Relaxed surfaces of SrWN3 (C2/m)

Miller indices refer to the conventional cell with roughly a = 12.7 Å, b = 3.8 Å, c = 6.5 Å, beta = 105.0°. A slab's termination, or an adsorbate's site, needn't be the most stable one. Unless it was free, the lattice is the bulk crystal's, which may come from another functional.

A (20-1) slab (18 N, 6 Sr and 6 W atoms), relaxed in r2SCAN:
30
Lattice="3.8131 0 0 1.9066 7.9353 0 0 0 29.438" pbc="T T F"
Sr 1.907 5.65 7.756
N 3.813 7.239 7.808
N 3.813 4.264 8.741
N 3.813 1.116 9.072
W 1.907 0.394 9.214
W 3.813 2.927 9.898
N 1.907 2.504 10.313
N 3.813 7.268 10.697
Sr 1.907 5.737 11.501
N 3.813 3.836 11.77
Sr 1.907 1.121 12.585
N 3.813 3.027 12.788
N 1.907 7.615 13.591
N 1.907 4.597 14.07
W 3.813 4.096 14.501
W 1.907 6.481 14.937
N 3.813 5.98 15.369
N 3.813 2.961 15.847
N 1.907 7.55 16.65
Sr 1.907 1.521 16.853
N 1.907 6.74 17.668
Sr 3.813 4.84 17.937
N 1.907 3.309 18.741
N 1.907 0.137 19.126
W 1.907 7.65 19.54
W 1.907 2.247 20.224
N 3.813 1.525 20.366
N 1.907 6.313 20.697
N 1.907 3.338 21.63
Sr 3.813 4.927 21.682
